Relaxed surfaces of Li2ZnBr4 (Pnma)

Miller indices refer to the conventional cell with roughly a = 14.0 Å, b = 8.3 Å, c = 6.6 Å. A slab's termination, or an adsorbate's site, needn't be the most stable one. Unless it was free, the lattice is the bulk crystal's, which may come from another functional.

A (210) slab (32 Br, 16 Li and 8 Zn atoms), relaxed in r2SCAN+rVV10:
56
Lattice="6.5365 0 0 0 21.615 0 0 0 23.7893" pbc="T T F"
Br 4.932 9.825 6.902
Br 4.873 20.632 6.902
Br 1.64 1.729 7.467
Br 1.628 12.537 7.467
Li 5.906 0.953 7.939
Li 3.899 11.76 7.939
Br 5.017 6.2 8.35
Br 4.788 17.007 8.35
Li 2.572 6.261 8.696
Zn 5.685 8.525 8.71
Li 0.696 17.069 8.696
Zn 4.12 19.333 8.71
Br 1.594 8.517 8.771
Br 1.674 19.324 8.771
Zn 2.394 2.35 9.607
Zn 0.874 13.158 9.607
Br 4.821 2.372 9.674
Br 4.984 13.179 9.674
Li 5.708 4.631 10.221
Li 4.097 15.439 10.221
Br 1.688 4.596 10.262
Br 1.58 15.404 10.262
Br 4.925 9.357 10.864
Br 4.88 20.164 10.864
Li 2.395 9.376 10.983
Li 0.873 20.183 10.983
Br 1.64 0.9 11.403
Br 1.629 11.708 11.403
Br 4.897 5.597 12.386
Br 4.908 16.405 12.386
Li 5.663 7.929 12.806
Li 4.142 18.736 12.806
Br 1.657 7.948 12.925
Br 1.612 18.756 12.925
Br 4.849 1.901 13.527
Br 4.956 12.709 13.527
Li 0.829 1.866 13.568
Li 2.44 12.674 13.568
Br 1.715 4.126 14.115
Br 1.553 14.933 14.115
Zn 4.142 4.147 14.182
Zn 5.662 14.955 14.182
Br 4.862 8.788 15.019
Br 4.943 19.596 15.019
Li 3.964 0.236 15.093
Zn 2.417 8.78 15.079
Li 5.84 11.044 15.093
Zn 0.852 19.587 15.079
Br 1.52 0.297 15.439
Br 1.748 11.105 15.439
Li 0.63 5.545 15.85
Li 2.638 16.352 15.85
Br 4.896 4.768 16.322
Br 4.908 15.576 16.322
Br 1.663 7.48 16.887
Br 1.605 18.288 16.887

A (011) slab (32 Br, 16 Li and 8 Zn atoms), relaxed in r2SCAN+rVV10:
56
Lattice="10.6277 0 0 0 13.6501 0 0 0 24.2503" pbc="T T F"
Br 1.219 1.207 6.957
Br 6.533 5.618 6.957
Br 8.265 2.157 8.325
Br 2.952 4.668 8.325
Br 8.359 9.138 8.264
Br 3.045 11.337 8.264
Li 2.779 2.185 8.539
Li 8.093 4.64 8.539
Zn 10.39 1.143 8.787
Zn 5.076 5.682 8.787
Li 2.497 9.139 9.123
Li 7.811 11.336 9.123
Br 4.762 0.953 9.323
Br 10.076 5.872 9.323
Br 4.613 7.94 9.558
Br 9.927 12.535 9.558
Zn 9.39 8.07 10.089
Zn 4.076 12.405 10.089
Li 6.725 2.093 10.331
Li 1.411 4.732 10.331
Br 0.988 2.23 10.66
Br 6.301 4.595 10.66
Br 0.829 9.042 10.967
Br 6.143 11.433 10.967
Li 5.794 8.987 11.482
Li 0.48 11.489 11.482
Br 7.957 7.884 12.037
Br 2.643 12.591 12.037
Br 7.984 1.059 12.214
Br 2.671 5.766 12.214
Li 10.147 2.162 12.768
Li 4.833 4.663 12.768
Br 4.485 2.217 13.283
Br 9.799 4.608 13.283
Br 4.326 9.055 13.59
Br 9.64 11.42 13.59
Li 9.217 8.918 13.919
Li 3.903 11.557 13.919
Zn 6.552 1.245 14.161
Zn 1.238 5.58 14.161
Br 0.701 1.115 14.693
Br 6.014 5.71 14.693
Br 0.552 7.778 14.927
Br 5.866 12.697 14.927
Li 2.817 2.314 15.128
Li 8.131 4.511 15.128
Zn 5.552 7.968 15.463
Zn 0.238 12.507 15.463
Li 2.534 9.01 15.711
Li 7.848 11.465 15.711
Br 7.676 8.982 15.925
Br 2.362 11.493 15.925
Br 7.583 2.313 15.986
Br 2.269 4.512 15.986
Br 4.095 8.032 17.294
Br 9.408 12.443 17.294

A (100) slab (16 Br, 8 Li and 4 Zn atoms), relaxed in r2SCAN+rVV10:
28
Lattice="6.5365 0 0 0 8.3798 0 0 0 25.3335" pbc="T T F"
Br 1.713 0.064 6.921
Br 1.713 4.126 6.921
Li 5.96 0.005 7.645
Li 5.96 4.185 7.645
Zn 2.343 2.095 7.963
Br 4.795 2.095 8.134
Br 4.754 6.285 8.079
Br 1.588 2.095 10.315
Br 1.622 6.285 10.401
Zn 4.041 6.285 10.388
Br 4.82 4.26 11.44
Br 4.82 8.31 11.44
Li 0.826 0.02 11.473
Li 0.826 4.17 11.473
Br 1.551 0.07 13.893
Br 1.551 4.12 13.893
Li 4.094 4.21 13.861
Li 4.094 8.36 13.861
Zn 0.772 2.095 14.946
Br 4.89 2.095 14.933
Br 4.857 6.285 15.019
Br 1.527 6.285 17.2
Br 1.485 2.095 17.255
Zn 5.611 6.285 17.37
Li 2.692 4.195 17.689
Li 2.692 8.375 17.689
Br 4.981 4.254 18.412
Br 4.981 8.316 18.412

A (010) slab (32 Br, 16 Li and 8 Zn atoms), relaxed in r2SCAN+rVV10:
56
Lattice="6.5365 0 0 0 13.6501 0 0 0 30.7765" pbc="T T F"
Br 1.752 2.321 6.995
Br 1.516 9.146 6.995
Li 0.167 3.42 8.505
Li 3.101 10.245 8.505
Zn 2.598 1.213 8.883
Zn 0.67 8.038 8.883
Br 5.008 1.397 9.021
Br 1.344 5.709 8.97
Br 4.797 8.222 9.021
Br 1.925 12.534 8.97
Br 1.626 2.303 10.911
Br 1.642 9.128 10.911
Li 2.344 4.741 11.046
Li 0.924 11.566 11.046
Li 5.634 2.147 11.279
Br 4.882 4.613 11.288
Li 4.171 8.972 11.279
Br 4.922 11.438 11.288
Br 1.566 5.714 13.23
Br 1.703 12.539 13.23
Zn 5.688 5.669 13.299
Zn 4.117 12.494 13.299
Br 4.862 1.137 13.378
Br 4.943 7.962 13.378
Li 2.431 4.611 15.291
Br 4.948 4.618 15.336
Li 0.838 11.436 15.291
Br 4.857 11.443 15.336
Br 1.68 2.207 15.44
Br 1.589 9.032 15.44
Li 5.699 2.214 15.486
Li 4.106 9.039 15.486
Br 1.594 5.688 17.398
Br 1.675 12.513 17.398
Br 4.834 1.111 17.547
Zn 2.42 1.156 17.478
Br 4.971 7.936 17.547
Zn 0.848 7.981 17.478
Br 1.614 2.212 19.489
Li 2.366 4.678 19.498
Br 1.654 9.037 19.489
Li 0.902 11.503 19.498
Li 5.612 2.084 19.73
Li 4.193 8.909 19.73
Br 4.895 4.522 19.866
Br 4.91 11.347 19.866
Br 4.612 1.116 21.807
Br 1.74 5.428 21.756
Br 5.193 7.941 21.807
Br 1.529 12.253 21.756
Zn 5.867 5.612 21.893
Zn 3.938 12.437 21.893
Li 3.435 3.405 22.271
Li 6.37 10.23 22.271
Br 5.02 4.504 23.782
Br 4.785 11.329 23.782

A (101) slab (32 Br, 16 Li and 8 Zn atoms), relaxed in r2SCAN+rVV10 with the first 20 atoms held:
56
Lattice="8.3798 0 0 0 15.1344 0 0 0 26.2247" pbc="T T F"
Br 6.285 14.808 11.12
Zn 6.285 2.065 11.435
Li 0.022 13.499 11.378
Li 4.168 13.499 11.378
Br 2.095 9.324 12.117
Br 6.285 9.325 12.059
Br 4.248 2.693 12.555
Br 8.322 2.693 12.555
Li 0.022 5.191 12.925
Li 4.168 5.191 12.925
Li 4.211 9.944 13.299
Li 8.358 9.944 13.299
Br 0.058 12.441 13.669
Br 4.132 12.441 13.669
Br 6.285 5.81 14.107
Br 2.095 5.809 14.165
Li 4.211 1.636 14.847
Li 8.358 1.636 14.847
Zn 2.095 13.069 14.79
Br 2.095 0.327 15.105
Br 0.217 0.065 7.573
Br 4.318 14.984 7.692
Br 6.076 8.76 8.119
Li 3.837 9.72 8.117
Br 1.795 8.448 8.201
Li 6.582 14.075 8.566
Zn 2.261 0.43 8.703
Br 2.283 2.963 8.828
Br 6.394 3.052 9.243
Li 4.245 4.287 9.332
Br 8.067 11.924 9.489
Br 4.209 11.654 9.695
Li 0.289 3.923 9.809
Zn 6.302 10.347 9.854
Zn 2.013 7.607 10.391
Br 0.029 6.219 10.687
Br 4.078 6.326 10.687
Br 2.105 14.864 11.07
Br 6.275 0.27 15.154
Br 4.302 8.808 15.537
Br 8.351 8.916 15.538
Zn 6.367 7.527 15.834
Zn 2.078 4.787 16.371
Li 8.091 11.211 16.415
Br 4.171 3.48 16.529
Br 0.312 3.21 16.735
Li 4.135 10.847 16.893
Br 1.986 12.082 16.982
Br 6.097 12.171 17.396
Zn 6.119 14.705 17.522
Li 1.797 1.06 17.659
Br 6.584 6.686 18.024
Li 4.543 5.415 18.108
Br 2.304 6.375 18.106
Br 4.062 0.15 18.532
Br 8.163 15.07 18.651

A (120) slab (48 Br, 24 Li and 12 Zn atoms), relaxed in r2SCAN+rVV10 with the first 32 atoms held:
84
Lattice="6.5365 0 0 0 28.5573 0 0 0 26.0352" pbc="T T F"
Br 4.934 4.416 10.949
Li 2.41 4.392 10.994
Li 2.41 18.683 11.035
Br 4.934 18.728 11.059
Li 5.679 2.133 11.733
Br 1.666 16.354 11.668
Li 5.679 16.399 11.692
Br 1.666 2.109 11.778
Zn 0.864 8.227 12.031
Br 4.977 8.22 12.033
Br 4.925 22.522 12.026
Br 1.612 6.035 12.704
Br 1.559 20.337 12.697
Zn 5.673 20.33 12.699
Li 0.858 12.159 13.038
Li 0.858 26.425 12.997
Br 4.871 26.448 12.952
Br 4.871 12.203 13.062
Br 1.603 9.829 13.67
Li 4.126 9.874 13.694
Li 4.126 24.165 13.736
Br 1.603 24.142 13.781
Zn 2.405 1.703 14.034
Br 4.828 1.696 14.036
Br 4.88 15.998 14.029
Br 1.709 13.813 14.699
Zn 4.132 13.806 14.702
Br 1.656 28.068 14.707
Li 2.41 5.634 15.041
Li 2.41 19.9 15
Br 4.934 19.924 14.955
Br 4.934 5.679 15.065
Br 4.669 3.003 7.07
Br 1.549 28.402 7.397
Br 1.268 14.735 7.799
Br 5.222 6.87 7.902
Br 5.112 21.578 7.9
Li 6.47 1.557 7.983
Li 3.017 1.599 8.37
Br 1.388 3.822 8.638
Zn 5.573 4.674 8.611
Li 0.915 26.186 8.59
Br 5.215 10.908 8.66
Br 1.835 19.377 8.703
Zn 0.728 21.393 8.73
Li 6.082 13.243 8.899
Br 4.983 25.478 8.971
Li 1.03 10.619 9.142
Br 1.725 23.437 9.387
Li 4.478 8.634 9.554
Li 4.212 23.054 9.635
Br 1.838 8.43 9.82
Br 4.875 0.588 9.945
Zn 2.275 14.804 9.913
Br 4.672 14.968 9.931
Br 1.622 12.507 10.703
Zn 4.176 26.899 10.702
Br 1.771 26.978 10.808
Br 1.644 17.557 15.615
Br 1.685 3.261 15.697
Li 5.668 3.374 15.762
Li 5.662 17.65 15.79
Br 4.883 9.48 16.042
Zn 0.878 23.551 16.015
Br 4.964 23.673 16.03
Zn 5.539 7.206 16.845
Br 1.659 21.485 16.789
Br 1.39 6.938 16.882
Br 5.01 13.525 16.936
Br 4.879 27.721 17.019
Li 1.072 13.183 17.088
Li 0.876 27.69 17.069
Li 3.925 25.453 17.336
Zn 2.695 16.629 17.523
Li 4.178 11.344 17.574
Br 1.504 25.303 17.641
Li 2.792 8.69 17.859
Zn 3.793 1.064 17.993
Br 4.983 3.015 18.131
Br 1.847 10.979 18.063
Br 4.767 17.473 18.084
Br 1.618 14.995 18.732
Br 1.708 0.62 18.858
Br 4.536 7.246 18.963
